Relaxed surfaces of Be4TeSe3 (Pmm2)

Miller indices refer to the conventional cell with roughly a = 3.7 Å, b = 7.5 Å, c = 5.3 Å. A slab's termination, or an adsorbate's site, needn't be the most stable one. Unless it was free, the lattice is the bulk crystal's, which may come from another functional.

A (010) slab (8 Be, 6 Se and 2 Te atoms), relaxed in r2SCAN+rVV10 with the first 8 atoms held:
16
Lattice="3.7341 0 0 0 5.2581 0 0 0 27.2686" pbc="T T F"
Se 0 1.155 10.736
Be 1.867 2.417 10.685
Be 0 0.001 12.668
Te 1.867 3.788 12.668
Se 0 1.155 14.6
Be 1.867 2.417 14.651
Se 1.867 3.78 16.403
Be 0 5.057 16.403
Se 0 1.095 7.057
Be 1.867 2.098 7.556
Se 1.867 3.793 8.907
Be 0 5.078 8.887
Se 0 1.177 18.174
Be 1.867 2.459 18.239
Be 0 4.875 19.659
Te 1.867 3.695 20.371

A (010) slab (16 Be, 12 Se and 4 Te atoms), relaxed in r2SCAN+rVV10:
32
Lattice="3.7341 0 0 0 10.5162 0 0 0 29.2008" pbc="T T F"
Te 1.867 8.988 6.884
Be 0 10.1 7.607
Se 0 1.238 9.047
Se 0 6.379 8.976
Be 1.867 7.584 8.987
Be 1.867 2.265 9.496
Be 0 5.216 10.787
Se 1.867 9.071 10.811
Se 1.867 3.876 10.865
Be 0 10.294 10.962
Be 1.867 2.486 12.635
Be 1.867 7.738 12.591
Se 0 1.215 12.682
Se 0 6.48 12.664
Be 0 0.067 14.628
Te 1.867 3.854 14.61
Be 0 5.325 14.572
Te 1.867 9.112 14.591
Se 0 1.222 16.537
Se 0 6.473 16.518
Be 1.867 2.48 16.61
Be 1.867 7.744 16.565
Be 0 5.036 18.239
Se 1.867 9.134 18.335
Se 1.867 3.813 18.39
Be 0 10.474 18.414
Be 1.867 7.523 19.705
Se 0 1.121 20.225
Be 1.867 2.326 20.214
Se 0 6.496 20.154
Be 0 4.842 21.594
Te 1.867 3.73 22.317

A (100) slab (12 Be, 9 Se and 3 Te atoms), relaxed in r2SCAN+rVV10 with the first 8 atoms held:
24
Lattice="5.2581 0 0 0 7.4704 0 0 0 23.5954" pbc="T T F"
Te 3.788 0 10.864
Be 2.417 1.983 10.864
Se 3.78 3.735 10.864
Be 2.417 5.488 10.864
Be 0.001 0 12.731
Se 1.155 1.932 12.731
Be 5.057 3.735 12.731
Se 1.155 5.538 12.731
Te 3.847 0 6.807
Se 3.845 3.735 7.113
Be 2.776 1.951 7.604
Be 2.776 5.519 7.604
Be 5.184 0 8.868
Se 1.133 1.907 9.017
Be 5.059 3.735 8.972
Se 1.133 5.564 9.017
Te 3.773 0 14.648
Be 2.399 1.972 14.632
Se 3.764 3.735 14.572
Be 2.399 5.498 14.632
Be 0.151 3.735 16.003
Be 0.329 0 16.121
Se 1.231 1.93 16.535
Se 1.231 5.54 16.535

A (122) slab (24 Be, 18 Se and 6 Te atoms), relaxed in r2SCAN+rVV10 with the first 16 atoms held:
48
Lattice="9.1353 0 0 3.0264 8.6176 0 0 0 23.7842" pbc="T T F"
Se 6.891 0.084 10.919
Be 6.197 4.391 10.922
Se 6.932 6.53 10.948
Be 9.149 6.583 10.856
Te 0.846 2.218 10.954
Be 3.257 2.208 10.971
Se 3.942 4.355 10.983
Be 0 0 11.065
Be 6.123 1.201 12.719
Se 3.905 1.148 12.812
Se 6.891 3.32 12.782
Be 3.257 5.444 12.834
Te 9.982 5.454 12.817
Se 3.942 7.592 12.846
Be 6.197 7.627 12.785
Be 9.135 3.236 12.928
Te 3.849 4.365 6.924
Se 6.842 0.169 7.148
Se 9.907 2.288 7.128
Se 6.984 6.592 7.192
Be 8.918 0.443 7.606
Be 2.869 2.36 7.675
Be 6.078 4.689 7.665
Be 9.061 6.853 7.689
Be 6.188 1.168 9.024
Be 9.168 3.348 8.95
Se 3.939 1.125 9.122
Se 6.939 3.31 9.092
Be 3.085 5.304 9.074
Se 9.967 5.446 9.068
Te 3.878 7.557 9.065
Be 6.293 7.59 9.066
Se 3.927 4.34 14.649
Se 6.923 6.523 14.634
Te 6.957 0.099 14.731
Se 0.889 2.189 14.703
Be 3.143 2.215 14.686
Be 6.161 4.402 14.672
Be 0.237 0.028 14.764
Be 9.166 6.472 14.845
Be 2.97 5.724 16.031
Be 5.959 7.867 16.039
Be 9.156 3.574 16.137
Be 5.835 1.49 16.24
Se 3.742 1.191 16.579
Se 10.044 5.463 16.638
Se 3.908 7.586 16.606
Te 6.889 3.5 16.851

A (011) slab (24 Be, 18 Se and 6 Te atoms), relaxed in r2SCAN+rVV10 with the first 20 atoms held:
48
Lattice="7.4683 0 0 3.7341 9.1353 0 0 0 27.1794" pbc="T T F"
Be 1.867 0.23 11.45
Be 5.601 0.23 11.45
Te 5.601 6.955 11.43
Te 9.335 6.955 11.43
Se 3.734 3.864 12.464
Se 7.468 3.864 12.464
Be 3.734 6.108 12.633
Be 7.468 6.108 12.633
Be 1.867 3.096 13.467
Be 5.601 3.096 13.467
Se 1.867 0.879 13.573
Se 5.601 0.879 13.573
Be 3.734 0.144 14.617
Be 7.468 0.144 14.617
Se 3.734 7.024 14.688
Se 7.468 7.024 14.688
Te 1.867 3.929 15.73
Te 5.601 3.929 15.73
Be 5.601 6.339 15.75
Be 9.335 6.339 15.75
Te 1.867 0.715 6.811
Be 1.867 2.671 7.882
Se 3.725 6.912 8.065
Se 7.478 6.912 8.065
Be 4.093 8.936 8.514
Be 7.11 8.936 8.514
Se 5.601 3.879 9.133
Be 5.601 6.11 9.106
Be 9.335 6.336 9.099
Se 1.867 4.029 9.377
Be 3.855 3.252 10.309
Be 7.347 3.252 10.309
Se 3.744 0.949 10.351
Se 7.459 0.949 10.351
Se 3.713 0.832 16.789
Se 7.49 0.832 16.789
Be 3.751 3.106 16.993
Be 7.451 3.106 16.993
Be 9.335 9.123 17.41
Se 5.601 6.966 17.897
Be 1.867 0.116 18.036
Se 9.335 7.008 17.964
Be 3.744 5.912 18.438
Be 7.459 5.912 18.438
Se 3.793 3.902 19.057
Se 7.41 3.902 19.057
Be 1.867 3.011 19.502
Te 1.867 0.811 20.231

A (100) slab (24 Be, 18 Se and 6 Te atoms), relaxed in r2SCAN+rVV10:
48
Lattice="7.4704 0 0 0 10.5162 0 0 0 25.4624" pbc="T T F"
Te 0 1.463 6.796
Se 3.735 1.457 7.098
Be 1.951 2.456 7.602
Be 5.519 2.456 7.602
Be 0 10.487 8.832
Be 3.735 0.108 8.924
Se 1.917 9.361 8.908
Se 5.553 9.361 8.908
Se 1.919 4.185 8.975
Se 5.551 4.185 8.975
Be 0 5.114 9.348
Be 3.735 5.276 9.472
Te 0 1.514 10.795
Se 3.735 1.544 10.849
Te 0 6.859 10.838
Be 1.973 8.268 10.762
Be 5.498 8.268 10.762
Se 3.735 6.854 10.906
Be 1.973 2.856 10.978
Be 5.497 2.856 10.978
Be 0 0.096 12.716
Be 3.735 0.294 12.689
Be 0 5.354 12.746
Se 1.926 9.45 12.711
Se 5.544 9.45 12.711
Se 1.926 4.192 12.752
Se 5.544 4.192 12.752
Be 3.735 5.552 12.773
Be 1.973 8.114 14.485
Be 5.497 8.114 14.485
Te 0 1.601 14.625
Se 3.735 1.596 14.556
Se 3.735 6.802 14.613
Be 1.973 3.01 14.701
Be 5.498 3.01 14.701
Te 0 6.772 14.667
Be 3.735 0.018 15.991
Be 0 10.372 16.114
Be 3.735 5.367 16.539
Se 1.919 9.443 16.487
Se 5.551 9.443 16.487
Se 1.917 4.103 16.554
Se 5.553 4.103 16.554
Be 0 5.229 16.631
Be 1.951 7.714 17.86
Be 5.519 7.714 17.86
Se 3.735 6.715 18.364
Te 0 6.721 18.666
